Relaxed surfaces of Co2SbGe3O12 (Cmm2)

Miller indices refer to the conventional cell with roughly a = 6.2 Å, b = 6.3 Å, c = 8.8 Å. A slab's termination, or an adsorbate's site, needn't be the most stable one. Unless it was free, the lattice is the bulk crystal's, which may come from another functional.

A (010) slab (12 Co, 18 Ge, 72 O and 6 Sb atoms, net moment 4 μB), relaxed in r2SCAN+U:
108
Lattice="10.7474 0 0 -3.5317 10.1506 0 0 0 23.0568" pbc="T T F"
O 5.276 0.084 7.083
O 2.917 1.749 7.127
O 0.731 3.295 7.145
O 8.883 5.121 7.119
O 6.537 6.819 7.133
O 4.299 8.403 7.067
O -1.906 7.547 8.133
O -0.545 9.469 8.127
O 7.733 0.767 8.211
O 0.69 0.973 8.248
O 5.211 2.479 8.199
O 9.045 2.586 8.177
O 6.576 4.393 8.187
O 0.603 5.813 8.184
O 4.254 5.992 8.198
O 1.894 7.655 8.19
O 6.556 9.229 8.211
Sb 3.029 9.303 8.191
Ge 4.171 0.84 8.33
Co 1.803 2.522 8.344
O 2.903 4.088 8.264
Sb -0.603 4.235 8.277
Ge 7.765 5.936 8.333
Co -0.014 7.639 8.336
Co 5.42 7.606 8.314
Co 7.118 2.573 8.359
Ge 9.575 0.828 8.51
Ge 2.436 5.898 8.498
Ge -2.343 9.301 8.521
Ge 4.772 4.235 8.553
O 2.965 1.681 9.541
O 5.324 0.012 9.57
O 0.615 3.355 9.615
O 8.929 5.111 9.611
O 6.622 6.757 9.566
O 4.232 8.447 9.584
O -0.035 7.648 10.249
O 9.546 0.864 10.291
O 7.092 2.614 10.274
O 4.784 4.252 10.328
O 2.437 5.905 10.284
O -2.295 9.262 10.269
Co 5.327 0.03 11.505
O 7.24 0.108 11.507
O 1.084 1.526 11.548
O 4.842 1.875 11.491
O 9.489 3.273 11.535
Ge 5.923 3.427 11.535
O 2.489 3.499 11.523
Co 3.612 5.07 11.528
O 0.11 5.178 11.531
O 4.726 6.646 11.534
Sb 1.186 6.794 11.523
Ge 6.603 6.768 11.477
O 2.358 8.341 11.528
Ge 4.252 8.443 11.491
Ge -1.203 8.491 11.504
O 6.128 8.621 11.514
O -0.097 10.028 11.505
Co -3.53 10.148 11.526
Ge 2.991 1.686 11.58
Sb 8.304 1.733 11.55
Ge 0.635 3.356 11.566
O 7.033 4.957 11.565
Co 8.935 5.105 11.55
O -2.291 6.943 11.56
O 4.766 4.235 12.735
O -2.332 9.3 12.73
O 9.488 0.879 12.831
O 7.065 2.597 12.809
O 2.434 5.907 12.766
O -0.036 7.675 12.781
O 5.324 0.053 13.446
O 4.239 8.475 13.444
O 3.002 1.686 13.488
O 0.608 3.372 13.476
O 8.935 5.104 13.486
O 6.585 6.796 13.513
Ge 4.768 4.256 14.51
Ge -2.372 9.324 14.501
Ge 9.549 0.854 14.591
Ge 2.43 5.916 14.552
Ge 4.144 0.871 14.719
Co 1.798 2.538 14.743
Co 7.105 2.589 14.729
Ge 7.779 5.942 14.72
Co 5.41 7.622 14.712
Co -0.024 7.663 14.69
O 0.591 5.855 14.846
O 4.291 6.071 14.794
O 6.506 9.185 14.812
Sb 3.001 9.333 14.785
O 7.719 0.766 14.944
O 0.635 0.934 14.851
O 5.209 2.502 14.888
O 9.007 2.61 14.914
Sb -0.59 4.241 14.87
O 2.937 4.169 14.856
O 6.569 4.423 14.874
O -1.929 7.569 14.875
O 1.905 7.676 14.853
O -0.566 9.479 14.866
O 5.259 0.065 15.937
O 2.901 1.729 15.921
O 6.51 6.829 15.927
O 4.327 8.377 15.913
O 0.684 3.342 15.99
O 8.865 5.174 15.972

A (010) slab (12 Co, 18 Ge, 72 O and 6 Sb atoms, net moment 12 μB), relaxed in r2SCAN+U:
108
Lattice="10.7474 0 0 -3.5317 10.1506 0 0 0 23.0568" pbc="T T F"
O 5.264 0.08 7.085
O 2.892 1.752 7.105
O 0.748 3.294 7.121
O 8.888 5.145 7.108
O 6.507 6.798 7.113
O 4.267 8.364 7.062
O 9.096 2.576 8.14
O 6.553 4.437 8.145
O 0.632 5.791 8.128
O -1.963 7.579 8.135
O 1.926 7.646 8.123
O -0.592 9.523 8.136
O 7.763 0.732 8.169
O 5.164 2.496 8.156
O 4.256 6.009 8.209
O 6.542 9.228 8.192
Sb 3.017 9.314 8.207
Ge 4.148 0.861 8.311
O 0.687 0.982 8.261
Co 1.8 2.534 8.329
O 2.905 4.103 8.252
Sb -0.598 4.245 8.258
Ge 7.755 5.956 8.313
Co -0.023 7.649 8.265
Co 5.401 7.599 8.308
Co 7.11 2.583 8.403
Ge 9.585 0.828 8.495
Ge 4.762 4.246 8.542
Ge 2.434 5.901 8.496
Ge -2.369 9.322 8.545
O 2.966 1.707 9.535
O 5.321 0.036 9.569
O 0.625 3.381 9.598
O 8.921 5.11 9.593
O 6.608 6.767 9.552
O 4.221 8.449 9.579
O 9.566 0.84 10.289
O 7.101 2.605 10.251
O 4.788 4.246 10.325
O 2.421 5.918 10.286
O -0.055 7.668 10.267
O -2.36 9.307 10.326
Co 5.324 0.037 11.506
O 7.247 0.108 11.516
O 1.104 1.559 11.533
Sb 8.321 1.722 11.545
O 4.843 1.882 11.495
O 9.492 3.268 11.524
Ge 0.647 3.362 11.535
O 2.499 3.52 11.531
O 7.028 4.959 11.542
Co 3.605 5.074 11.527
Co 8.927 5.109 11.532
O 0.103 5.176 11.533
O 4.712 6.631 11.524
Sb 1.161 6.814 11.529
Ge 6.589 6.776 11.462
O 2.361 8.349 11.53
Ge 4.252 8.432 11.492
Ge -1.192 8.486 11.526
O 6.107 8.594 11.524
O -0.103 10.044 11.506
Co -3.523 10.144 11.529
Ge 2.981 1.699 11.561
Ge 5.924 3.428 11.551
O -2.308 6.945 11.551
O 4.771 4.238 12.742
O -2.351 9.318 12.734
O 9.57 0.836 12.782
O 7.086 2.594 12.765
O 2.42 5.911 12.773
O -0.047 7.676 12.796
O 5.315 0.038 13.454
O 3.006 1.695 13.495
O 0.612 3.376 13.468
O 8.925 5.12 13.473
O 6.571 6.781 13.526
O 4.24 8.455 13.454
Ge 4.778 4.243 14.516
Ge -2.368 9.321 14.51
Ge 9.575 0.826 14.564
Ge 2.454 5.898 14.559
Ge 4.144 0.858 14.731
Co 1.806 2.525 14.732
Ge 7.767 5.954 14.74
Co 5.414 7.612 14.729
O 0.651 0.951 14.847
Co 7.119 2.578 14.812
Sb -0.599 4.251 14.808
O 4.303 6.046 14.82
Co -0.016 7.649 14.795
O 6.516 9.191 14.823
Sb 3.005 9.312 14.779
O 7.755 0.732 14.916
O 5.204 2.491 14.925
O 9.065 2.582 14.937
O 2.945 4.137 14.851
O 6.569 4.428 14.912
O -1.984 7.581 14.926
O 1.964 7.635 14.922
O -0.597 9.519 14.934
O 0.647 5.785 14.969
O 5.276 0.05 15.94
O 2.916 1.726 15.929
O 4.353 8.378 15.932
O 0.697 3.321 15.974
O 8.883 5.156 15.957
O 6.506 6.828 15.953

A (010) slab with H added as an adsorbate (12 Co, 18 Ge, 1 H, 72 O and 6 Sb atoms, net moment 9 μB), relaxed in r2SCAN+U with the first 36 atoms held:
109
Lattice="10.7474 0 0 -3.5317 10.1506 0 0 0 23.0568" pbc="T T F"
O 4.345 8.385 5.846
O 5.27 0.049 5.855
O 2.913 1.72 5.858
O 0.733 3.265 5.867
O 8.903 5.154 5.853
O 6.532 6.825 5.868
O 2.007 7.62 6.821
O -0.625 9.557 6.841
O 7.745 0.731 6.876
O 5.205 2.482 6.887
O 9.059 2.588 6.888
O 6.578 4.41 6.883
O 0.669 5.758 6.873
O -2.012 7.593 6.856
O 0.651 0.971 6.995
Co 7.115 2.575 6.995
O 2.936 4.093 6.982
Sb -0.59 4.254 7.012
O 4.296 6.01 6.971
Co -0.021 7.655 7.006
O 6.506 9.215 6.985
Sb 2.991 9.311 7.023
Ge 4.133 0.854 7.056
Co 1.799 2.525 7.08
Ge 7.768 5.96 7.06
Co 5.42 7.609 7.072
Ge 2.455 5.886 7.247
Ge 9.566 0.838 7.264
Ge 4.786 4.234 7.304
Ge -2.381 9.323 7.294
O 5.289 0.026 8.34
O 2.971 1.713 8.292
O 0.609 3.364 8.347
O 8.927 5.129 8.337
O 6.58 6.763 8.296
O 4.228 8.457 8.338
O 9.549 0.839 9.042
O 7.079 2.592 9.018
O 2.428 5.917 9.036
O -0.052 7.678 9.011
O 4.783 4.238 9.077
O -2.366 9.311 9.074
Co 5.301 0.038 10.275
O 7.227 0.11 10.265
O 1.096 1.556 10.277
Ge 2.968 1.705 10.286
Sb 8.29 1.739 10.278
O 4.82 1.879 10.278
O 9.493 3.271 10.281
Ge 0.638 3.358 10.278
Ge 5.941 3.415 10.279
O 2.491 3.522 10.279
O 7.034 4.956 10.258
Co 3.608 5.077 10.283
Co 8.93 5.11 10.279
O 0.107 5.175 10.28
O 4.703 6.642 10.292
Sb 1.157 6.814 10.278
Ge 6.586 6.762 10.26
O -2.309 6.946 10.269
O 2.35 8.351 10.272
Ge 4.24 8.448 10.284
Ge -1.203 8.483 10.28
O 6.097 8.588 10.295
O -0.125 10.049 10.273
Co 7.211 10.142 10.283
O 9.546 0.833 11.517
O 7.081 2.601 11.544
O 4.792 4.253 11.494
O 2.434 5.925 11.525
O -0.057 7.676 11.543
O -2.373 9.301 11.495
O 5.264 0.038 12.212
O 0.619 3.361 12.21
O 8.947 5.112 12.23
O 6.622 6.708 12.237
O 4.205 8.495 12.225
O 2.971 1.709 12.259
Ge 9.57 0.858 13.298
Ge 4.768 4.222 13.272
Ge 2.442 5.876 13.313
Ge -2.375 9.344 13.278
Ge 4.116 0.86 13.503
O 0.669 1.002 13.52
Co 1.803 2.523 13.476
Co 7.107 2.572 13.528
O 2.914 4.071 13.539
Ge 7.805 5.919 13.521
Co 5.497 7.593 13.455
Co -0.027 7.656 13.547
Sb 2.966 9.328 13.523
O 7.73 0.739 13.618
Sb -0.567 4.235 13.555
O 5.194 2.483 13.674
O 9.06 2.582 13.681
O 6.575 4.392 13.676
O 0.673 5.752 13.709
O 4.26 5.974 13.693
O -2.021 7.594 13.714
O 2.005 7.625 13.711
O 6.531 9.274 13.663
O -0.63 9.56 13.726
O 5.254 0.059 14.702
O 2.902 1.736 14.689
O 0.746 3.258 14.697
O 8.94 5.118 14.722
O 6.698 6.736 14.775
O 4.271 8.552 14.859
H 3.855 7.957 15.492

A (010) slab with H added as an adsorbate (12 Co, 18 Ge, 1 H, 72 O and 6 Sb atoms, net moment 7 μB), relaxed in r2SCAN+U with the first 36 atoms held:
109
Lattice="10.7474 0 0 -3.5317 10.1506 0 0 0 23.0568" pbc="T T F"
O 4.345 8.385 5.846
O 5.27 0.049 5.855
O 2.913 1.72 5.858
O 0.733 3.265 5.867
O 8.903 5.154 5.853
O 6.532 6.825 5.868
O 2.007 7.62 6.821
O -0.625 9.557 6.841
O 7.745 0.731 6.876
O 5.205 2.482 6.887
O 9.059 2.588 6.888
O 6.578 4.41 6.883
O 0.669 5.758 6.873
O -2.012 7.593 6.856
O 0.651 0.971 6.995
Co 7.115 2.575 6.995
O 2.936 4.093 6.982
Sb -0.59 4.254 7.012
O 4.296 6.01 6.971
Co -0.021 7.655 7.006
O 6.506 9.215 6.985
Sb 2.991 9.311 7.023
Ge 4.133 0.854 7.056
Co 1.799 2.525 7.08
Ge 7.768 5.96 7.06
Co 5.42 7.609 7.072
Ge 2.455 5.886 7.247
Ge 9.566 0.838 7.264
Ge 4.786 4.234 7.304
Ge -2.381 9.323 7.294
O 5.289 0.026 8.34
O 2.971 1.713 8.292
O 0.609 3.364 8.347
O 8.927 5.129 8.337
O 6.58 6.763 8.296
O 4.228 8.457 8.338
O 9.554 0.854 9.044
O 7.09 2.602 9.018
O 2.426 5.912 9.034
O -0.052 7.679 9.005
O 4.794 4.239 9.078
O -2.362 9.314 9.073
Co 5.311 0.039 10.285
O 7.237 0.104 10.277
O 1.102 1.557 10.279
Ge 2.976 1.705 10.304
Sb 8.291 1.741 10.29
O 4.825 1.876 10.275
O 9.496 3.279 10.3
Ge 0.645 3.358 10.263
Ge 5.947 3.409 10.288
O 2.497 3.52 10.267
O 7.034 4.974 10.294
Co 3.61 5.073 10.282
Co 8.924 5.115 10.276
O 0.1 5.178 10.288
O 4.7 6.64 10.27
Sb 1.161 6.815 10.269
Ge 6.575 6.783 10.253
O -2.312 6.947 10.284
O 2.355 8.351 10.283
Ge 4.246 8.442 10.279
Ge -1.197 8.489 10.276
O 6.096 8.602 10.259
O -0.116 10.049 10.282
Co 7.215 10.147 10.284
O 9.558 0.845 11.525
O 7.087 2.603 11.544
O 4.79 4.24 11.489
O 2.409 5.91 11.522
O -0.056 7.667 11.53
O -2.361 9.297 11.491
O 5.303 0.054 12.228
O 0.656 3.368 12.193
O 6.554 6.815 12.222
O 4.233 8.465 12.219
O 2.979 1.711 12.268
O 8.916 5.125 12.317
Ge 9.591 0.831 13.314
Ge 4.789 4.245 13.272
Ge 2.454 5.899 13.311
Ge -2.36 9.312 13.275
Ge 7.673 6.004 13.429
Ge 4.133 0.882 13.525
Co 1.824 2.527 13.493
Sb -0.532 4.207 13.505
Co 5.405 7.623 13.486
Co 0.001 7.677 13.515
Sb 3.007 9.33 13.534
O 0.676 0.966 13.565
Co 7.112 2.575 13.581
O 2.927 4.126 13.574
O 4.293 6.037 13.573
O 6.535 9.201 13.587
O 7.821 0.67 13.734
O 5.128 2.519 13.725
O 9.143 2.589 13.718
O 6.569 4.504 13.697
O -2.016 7.547 13.733
O 2.026 7.626 13.704
O -0.622 9.561 13.711
O 0.648 5.75 13.757
O 5.281 0.056 14.712
O 2.912 1.752 14.715
O 0.753 3.282 14.717
O 6.529 6.823 14.7
O 4.361 8.367 14.731
O 8.886 5.089 14.814
H -1.472 5.719 15.433

A (010) slab with H added as an adsorbate (12 Co, 18 Ge, 1 H, 72 O and 6 Sb atoms, net moment 5 μB), relaxed in r2SCAN+U with the first 36 atoms held:
109
Lattice="10.7474 0 0 -3.5317 10.1506 0 0 0 23.0568" pbc="T T F"
O 4.345 8.385 5.846
O 5.27 0.049 5.855
O 2.913 1.72 5.858
O 0.733 3.265 5.867
O 8.903 5.154 5.853
O 6.532 6.825 5.868
O 2.007 7.62 6.821
O -0.625 9.557 6.841
O 7.745 0.731 6.876
O 5.205 2.482 6.887
O 9.059 2.588 6.888
O 6.578 4.41 6.883
O 0.669 5.758 6.873
O -2.012 7.593 6.856
O 0.651 0.971 6.995
Co 7.115 2.575 6.995
O 2.936 4.093 6.982
Sb -0.59 4.254 7.012
O 4.296 6.01 6.971
Co -0.021 7.655 7.006
O 6.506 9.215 6.985
Sb 2.991 9.311 7.023
Ge 4.133 0.854 7.056
Co 1.799 2.525 7.08
Ge 7.768 5.96 7.06
Co 5.42 7.609 7.072
Ge 2.455 5.886 7.247
Ge 9.566 0.838 7.264
Ge 4.786 4.234 7.304
Ge -2.381 9.323 7.294
O 5.289 0.026 8.34
O 2.971 1.713 8.292
O 0.609 3.364 8.347
O 8.927 5.129 8.337
O 6.58 6.763 8.296
O 4.228 8.457 8.338
O 9.559 0.855 9.041
O 7.091 2.612 9.042
O 2.423 5.913 9.034
O -0.053 7.673 9.006
O 4.79 4.247 9.075
O -2.362 9.313 9.072
Ge 6.576 6.784 10.249
Co 5.314 0.036 10.28
O 7.237 0.112 10.265
O 1.105 1.556 10.286
Ge 2.982 1.702 10.333
Sb 8.301 1.737 10.284
O 4.837 1.878 10.265
O 9.491 3.28 10.308
Ge 0.648 3.359 10.28
Ge 5.931 3.418 10.281
O 2.498 3.522 10.269
O 7.032 4.97 10.306
Co 3.604 5.077 10.279
Co 8.926 5.117 10.289
O 0.099 5.178 10.288
O 4.7 6.64 10.269
Sb 1.16 6.814 10.273
O -2.312 6.948 10.284
O 2.354 8.349 10.269
Ge 4.245 8.443 10.28
Ge -1.194 8.493 10.272
O 6.097 8.603 10.257
O -0.112 10.045 10.267
Co -3.53 10.146 10.281
O 9.557 0.845 11.516
O 4.779 4.241 11.483
O 2.414 5.91 11.524
O -0.059 7.676 11.528
O -2.363 9.301 11.49
O 7.082 2.595 11.564
O 5.308 0.028 12.22
O 0.648 3.371 12.204
O 6.563 6.81 12.221
O 4.221 8.479 12.201
O 3.015 1.703 12.253
O 8.936 5.146 12.345
Ge 9.556 0.846 13.299
Ge 4.79 4.254 13.259
Ge 2.455 5.913 13.317
Ge -2.386 9.328 13.272
Ge 7.681 5.996 13.449
Ge 4.145 0.87 13.484
Co 1.815 2.523 13.502
Co 7.117 2.588 13.459
O 4.324 6.063 13.547
Co 5.414 7.637 13.468
Co -0.019 7.682 13.509
O 6.493 9.198 13.537
O 7.732 0.772 13.633
O 0.621 0.949 13.595
O 5.232 2.5 13.647
O 9.018 2.633 13.597
Sb -0.518 4.209 13.559
O 2.961 4.16 13.621
O 6.614 4.407 13.605
Sb 3.01 9.316 13.561
O 0.622 5.805 13.702
O -1.984 7.568 13.738
O 1.976 7.639 13.673
O -0.624 9.541 13.684
O 5.264 0.058 14.704
O 2.912 1.728 14.692
O 6.58 6.831 14.666
O 4.361 8.405 14.686
O 0.667 3.304 14.758
O 8.857 5.09 14.83
H -1.558 5.653 15.538

A (010) slab with H added as an adsorbate (12 Co, 18 Ge, 1 H, 72 O and 6 Sb atoms, net moment 7 μB), relaxed in r2SCAN+U with the first 36 atoms held:
109
Lattice="10.7474 0 0 -3.5317 10.1506 0 0 0 23.0568" pbc="T T F"
O 4.345 8.385 5.846
O 5.27 0.049 5.855
O 2.913 1.72 5.858
O 0.733 3.265 5.867
O 8.903 5.154 5.853
O 6.532 6.825 5.868
O 2.007 7.62 6.821
O -0.625 9.557 6.841
O 7.745 0.731 6.876
O 5.205 2.482 6.887
O 9.059 2.588 6.888
O 6.578 4.41 6.883
O 0.669 5.758 6.873
O -2.012 7.593 6.856
O 0.651 0.971 6.995
Co 7.115 2.575 6.995
O 2.936 4.093 6.982
Sb -0.59 4.254 7.012
O 4.296 6.01 6.971
Co -0.021 7.655 7.006
O 6.506 9.215 6.985
Sb 2.991 9.311 7.023
Ge 4.133 0.854 7.056
Co 1.799 2.525 7.08
Ge 7.768 5.96 7.06
Co 5.42 7.609 7.072
Ge 2.455 5.886 7.247
Ge 9.566 0.838 7.264
Ge 4.786 4.234 7.304
Ge -2.381 9.323 7.294
O 5.289 0.026 8.34
O 2.971 1.713 8.292
O 0.609 3.364 8.347
O 8.927 5.129 8.337
O 6.58 6.763 8.296
O 4.228 8.457 8.338
O 9.548 0.842 9.047
O 7.084 2.596 9.017
O 2.423 5.908 9.033
O -0.057 7.665 9.006
O 4.784 4.229 9.076
O -2.369 9.313 9.075
Co 5.309 0.033 10.271
Co 10.744 0 10.285
O 7.234 0.099 10.278
O 1.097 1.554 10.276
Ge 2.972 1.696 10.29
Sb 8.286 1.74 10.289
O 4.824 1.87 10.274
O 9.49 3.272 10.281
Ge 0.634 3.354 10.284
Ge 5.946 3.409 10.284
O 2.487 3.513 10.288
O 7.026 4.971 10.281
Co 3.604 5.066 10.278
Co 8.92 5.113 10.281
O 0.099 5.173 10.296
O 4.7 6.633 10.268
Sb 1.156 6.807 10.273
Ge 6.574 6.775 10.271
O -2.318 6.954 10.29
O 2.348 8.346 10.269
Ge 4.242 8.435 10.279
Ge -1.198 8.481 10.263
O 6.097 8.597 10.287
O -0.117 10.038 10.254
O 9.555 0.848 11.531
O 7.08 2.599 11.547
O 4.782 4.232 11.483
O 2.414 5.908 11.515
O -0.058 7.685 11.537
O -2.334 9.327 11.497
O 5.295 0.043 12.215
O 2.977 1.652 12.249
O 0.602 3.334 12.225
O 8.903 5.115 12.222
O 4.2 8.435 12.209
O 6.554 6.785 12.266
Ge -2.493 9.248 13.249
Ge 9.544 0.814 13.318
Ge 4.782 4.265 13.259
Ge 2.438 5.872 13.304
Ge 4.23 1.002 13.448
Co 1.8 2.49 13.484
Sb -0.619 4.23 13.53
Ge 7.72 5.945 13.516
Co -0.036 7.548 13.513
Co 5.369 7.585 13.486
Sb 2.984 9.291 13.544
O 0.641 0.898 13.61
Co 7.142 2.595 13.598
O 2.93 4.103 13.569
O 4.268 6.03 13.569
O 6.453 9.168 13.565
O 7.765 0.668 13.697
O 5.159 2.543 13.719
O 6.531 4.501 13.714
O 0.677 5.682 13.736
O -2.044 7.571 13.698
O 1.97 7.607 13.689
O 9.155 2.539 13.784
O -0.673 9.546 13.852
O 5.226 0.055 14.682
O 2.919 1.712 14.678
O 0.717 3.25 14.736
O 8.894 5.146 14.701
O 6.481 6.801 14.72
O 4.322 8.34 14.711
H -0.65 9.64 14.819

A (010) slab with H added as an adsorbate (12 Co, 18 Ge, 1 H, 72 O and 6 Sb atoms, net moment 1 μB), relaxed in r2SCAN+U with the first 36 atoms held:
109
Lattice="10.7474 0 0 -3.5317 10.1506 0 0 0 23.0568" pbc="T T F"
O 4.345 8.385 5.846
O 5.27 0.049 5.855
O 2.913 1.72 5.858
O 0.733 3.265 5.867
O 8.903 5.154 5.853
O 6.532 6.825 5.868
O 2.007 7.62 6.821
O -0.625 9.557 6.841
O 7.745 0.731 6.876
O 5.205 2.482 6.887
O 9.059 2.588 6.888
O 6.578 4.41 6.883
O 0.669 5.758 6.873
O -2.012 7.593 6.856
O 0.651 0.971 6.995
Co 7.115 2.575 6.995
O 2.936 4.093 6.982
Sb -0.59 4.254 7.012
O 4.296 6.01 6.971
Co -0.021 7.655 7.006
O 6.506 9.215 6.985
Sb 2.991 9.311 7.023
Ge 4.133 0.854 7.056
Co 1.799 2.525 7.08
Ge 7.768 5.96 7.06
Co 5.42 7.609 7.072
Ge 2.455 5.886 7.247
Ge 9.566 0.838 7.264
Ge 4.786 4.234 7.304
Ge -2.381 9.323 7.294
O 5.289 0.026 8.34
O 2.971 1.713 8.292
O 0.609 3.364 8.347
O 8.927 5.129 8.337
O 6.58 6.763 8.296
O 4.228 8.457 8.338
O 9.545 0.835 9.044
O 7.072 2.58 9.018
O 2.431 5.912 9.035
O -0.051 7.683 9.007
O 4.779 4.229 9.078
O -2.368 9.314 9.073
Co 5.309 0.031 10.27
O 7.24 0.093 10.298
O 1.097 1.556 10.288
Ge 2.971 1.7 10.339
Sb 8.291 1.74 10.282
O 4.823 1.87 10.277
O 9.478 3.274 10.251
Ge 0.624 3.362 10.309
Ge 5.939 3.405 10.279
O 2.487 3.517 10.302
O 7.022 4.962 10.265
Co 3.605 5.066 10.282
Co 8.917 5.113 10.273
O 0.094 5.183 10.263
O 4.702 6.634 10.279
Sb 1.154 6.806 10.263
Ge 6.584 6.77 10.269
O -2.311 6.954 10.275
O 2.358 8.34 10.282
Ge 4.247 8.432 10.26
Ge -1.2 8.49 10.271
O 6.094 8.593 10.292
O -0.116 10.043 10.265
Co 7.213 10.148 10.283
O 9.564 0.85 11.524
O 7.076 2.591 11.54
O 4.775 4.23 11.492
O 2.422 5.914 11.517
O -0.044 7.68 11.536
O -2.353 9.325 11.486
O 5.296 0.021 12.203
O 0.568 3.385 12.203
O 8.894 5.115 12.214
O 6.6 6.741 12.242
O 2.986 1.679 12.291
O 4.228 8.426 12.252
Ge 9.561 0.799 13.304
Ge 4.788 4.259 13.265
Ge 2.444 5.894 13.294
Ge -2.395 9.29 13.261
Ge 4.148 0.847 13.49
Sb -0.623 4.242 13.536
Ge 7.749 5.937 13.504
Co 5.463 7.565 13.475
Co -0.021 7.653 13.522
O 6.487 9.133 13.501
Sb 2.986 9.313 13.508
O 5.208 2.475 13.647
Co 7.104 2.555 13.551
O 0.609 5.818 13.618
O 4.311 6.073 13.556
O 7.744 0.704 13.65
O 0.6 0.863 13.704
Co 1.801 2.516 13.711
O 9.029 2.567 13.658
O 2.979 4.188 13.683
O 6.572 4.386 13.676
O -1.93 7.563 13.653
O 1.952 7.636 13.716
O -0.583 9.478 13.655
O 6.516 6.813 14.637
O 5.292 0.031 14.696
O 8.878 5.148 14.704
O 3.045 1.639 14.805
O 0.615 3.375 14.773
O 4.337 8.455 14.798
H 3.977 7.826 15.436

A (010) slab with H added as an adsorbate (12 Co, 18 Ge, 1 H, 72 O and 6 Sb atoms, net moment 7 μB), relaxed in r2SCAN+U with the first 36 atoms held:
109
Lattice="10.7474 0 0 -3.5317 10.1506 0 0 0 23.0568" pbc="T T F"
O 4.345 8.385 5.846
O 5.27 0.049 5.855
O 2.913 1.72 5.858
O 0.733 3.265 5.867
O 8.903 5.154 5.853
O 6.532 6.825 5.868
O 2.007 7.62 6.821
O -0.625 9.557 6.841
O 7.745 0.731 6.876
O 5.205 2.482 6.887
O 9.059 2.588 6.888
O 6.578 4.41 6.883
O 0.669 5.758 6.873
O -2.012 7.593 6.856
O 0.651 0.971 6.995
Co 7.115 2.575 6.995
O 2.936 4.093 6.982
Sb -0.59 4.254 7.012
O 4.296 6.01 6.971
Co -0.021 7.655 7.006
O 6.506 9.215 6.985
Sb 2.991 9.311 7.023
Ge 4.133 0.854 7.056
Co 1.799 2.525 7.08
Ge 7.768 5.96 7.06
Co 5.42 7.609 7.072
Ge 2.455 5.886 7.247
Ge 9.566 0.838 7.264
Ge 4.786 4.234 7.304
Ge -2.381 9.323 7.294
O 5.289 0.026 8.34
O 2.971 1.713 8.292
O 0.609 3.364 8.347
O 8.927 5.129 8.337
O 6.58 6.763 8.296
O 4.228 8.457 8.338
O 9.552 0.844 9.042
O 7.08 2.596 9.015
O 2.424 5.912 9.035
O -0.053 7.678 9.01
O 4.782 4.231 9.075
O -2.361 9.317 9.073
Co 5.309 0.033 10.286
O 7.236 0.103 10.277
O 1.1 1.558 10.291
Ge 2.974 1.702 10.31
Sb 8.29 1.741 10.277
O 4.824 1.873 10.285
O 9.491 3.275 10.281
Ge 0.635 3.359 10.279
Ge 5.943 3.411 10.279
O 2.49 3.518 10.291
O 7.026 4.97 10.279
Co 3.606 5.072 10.279
Co 8.923 5.117 10.278
O 0.102 5.175 10.28
O 4.703 6.635 10.272
Sb 1.156 6.811 10.276
Ge 6.578 6.775 10.261
O -2.317 6.954 10.279
O 2.353 8.346 10.276
Ge 4.244 8.438 10.28
Ge -1.199 8.485 10.278
O 6.098 8.595 10.276
O -0.118 10.047 10.287
Co 7.213 10.147 10.28
O 9.555 0.85 11.52
O 7.088 2.603 11.536
O 4.785 4.238 11.481
O 2.421 5.912 11.52
O -0.059 7.666 11.542
O -2.364 9.316 11.484
O 5.295 0.02 12.23
O 0.599 3.367 12.221
O 8.914 5.138 12.221
O 4.222 8.458 12.21
O 2.981 1.706 12.295
O 6.563 6.768 12.264
Ge 9.557 0.827 13.299
Ge 4.784 4.228 13.252
Ge 2.461 5.898 13.308
Ge -2.381 9.319 13.26
Ge 4.127 0.847 13.512
Co 1.783 2.551 13.492
Sb -0.614 4.262 13.54
Ge 7.747 5.955 13.509
Co -0.03 7.64 13.543
Co 5.411 7.613 13.475
O 6.499 9.196 13.541
O 0.633 0.957 13.629
O 5.228 2.47 13.625
Co 7.114 2.572 13.55
O 2.946 4.13 13.584
O 4.314 6.032 13.574
Sb 2.994 9.3 13.552
O 7.736 0.736 13.671
O 9.046 2.59 13.67
O 6.575 4.406 13.673
O 0.665 5.75 13.723
O -2.026 7.585 13.716
O 1.982 7.618 13.691
O -0.624 9.529 13.693
O 5.259 0.039 14.718
O 0.689 3.31 14.715
O 8.887 5.152 14.711
O 6.548 6.829 14.698
O 4.363 8.381 14.689
O 2.994 1.793 14.759
H 2.554 1.195 15.375
